Relaxed structures: R-3m MgCN2(01-12) on C2/c BiVO4(110)

4 cells of MgCN2(01-12) on 2 of BiVO4(110), with [01-1-1] along [001]; the film is strained by +0.9% and −2.5% in the plane and +0.9% along its normal. The learned potential PET-MAD placed the film on the substrate, for up to three pairs of terminations. DFT then relaxed up to 6 Å on each side of the interface, with the rest of the substrate held and the rest of the film rigid, and the same atoms of each slab alone.

The strained slab of R-3m MgCN2(01-12) alone (28 C, 28 Mg and 56 N atoms), relaxed in r2SCAN+rVV10:
112
Lattice="5.1104 0 0 0.0016 12.6461 0 0 0 30.24" pbc="T T F"
N 2.872 1.411 6.891
N 2.872 4.573 6.891
N 2.872 7.734 6.891
N 2.873 10.896 6.891
C 4.04 1.411 7.212
C 4.041 4.572 7.212
C 4.041 7.734 7.212
C 4.042 10.895 7.212
Mg 1.551 2.992 7.346
Mg 1.551 6.153 7.346
Mg 1.552 9.315 7.346
Mg 1.552 12.476 7.346
N 0.116 1.41 7.564
N 0.117 4.572 7.564
N 0.117 7.733 7.564
N 0.118 10.895 7.564
N 1.755 2.994 9.472
N 1.755 6.156 9.472
N 1.756 9.318 9.472
N 1.756 12.479 9.472
Mg 0.346 1.409 9.837
Mg 0.346 4.571 9.837
Mg 0.347 7.732 9.837
Mg 0.347 10.894 9.837
C 2.903 2.988 9.884
C 2.904 6.15 9.884
C 2.904 9.311 9.884
C 2.904 12.473 9.884
N 4.054 2.982 10.296
N 4.054 6.144 10.296
N 4.054 9.305 10.296
N 4.055 12.467 10.296
N 0.722 1.455 11.996
N 0.722 4.616 11.996
N 0.722 7.778 11.996
N 0.723 10.939 11.996
C 1.835 1.355 12.489
Mg 4.393 2.938 12.489
C 1.835 4.516 12.489
Mg 4.393 6.099 12.489
C 1.835 7.678 12.489
Mg 4.394 9.261 12.489
C 1.836 10.839 12.489
Mg 4.394 12.422 12.489
N 2.948 1.256 12.981
N 2.948 4.418 12.981
N 2.949 7.579 12.981
N 2.949 10.741 12.981
N 4.784 3.035 14.628
N 4.785 6.197 14.628
N 4.785 9.358 14.628
N 4.786 12.52 14.628
Mg 3.345 1.357 15.121
C 0.787 2.936 15.121
Mg 3.345 4.518 15.121
C 0.787 6.097 15.121
Mg 3.346 7.68 15.121
C 0.788 9.258 15.121
Mg 3.346 10.841 15.121
C 0.788 12.42 15.121
N 1.9 2.837 15.613
N 1.901 5.998 15.613
N 1.901 9.16 15.613
N 1.901 12.321 15.613
N 3.736 1.455 17.259
N 3.737 4.616 17.259
N 3.737 7.778 17.259
N 3.738 10.939 17.259
C 4.849 1.355 17.753
Mg 2.297 2.938 17.753
C 4.85 4.516 17.753
Mg 2.298 6.099 17.753
C 4.85 7.678 17.753
Mg 2.298 9.261 17.753
C 4.851 10.839 17.753
Mg 2.299 12.422 17.753
N 0.852 1.256 18.245
N 0.853 4.418 18.245
N 0.853 7.579 18.245
N 0.854 10.741 18.245
N 2.644 2.892 19.938
N 2.645 6.053 19.938
N 2.645 9.215 19.938
N 2.646 12.376 19.938
Mg 1.237 1.303 20.406
C 3.793 2.886 20.352
Mg 1.237 4.464 20.406
C 3.793 6.048 20.352
Mg 1.238 7.626 20.406
C 3.793 9.209 20.352
Mg 1.238 10.787 20.406
C 3.794 12.371 20.352
N 4.936 2.881 20.768
N 4.936 6.042 20.768
N 4.936 9.204 20.768
N 4.937 12.365 20.768
N 1.474 1.303 22.663
N 1.474 4.465 22.663
N 1.474 7.627 22.663
N 1.475 10.788 22.663
Mg 0.041 2.883 22.904
Mg 0.041 6.045 22.904
Mg 0.041 9.207 22.904
Mg 0.042 12.368 22.904
C 2.657 1.303 23.021
C 2.658 4.465 23.021
C 2.658 7.626 23.021
C 2.659 10.788 23.021
N 3.825 1.305 23.332
N 3.825 4.467 23.332
N 3.826 7.628 23.332
N 3.826 10.79 23.332
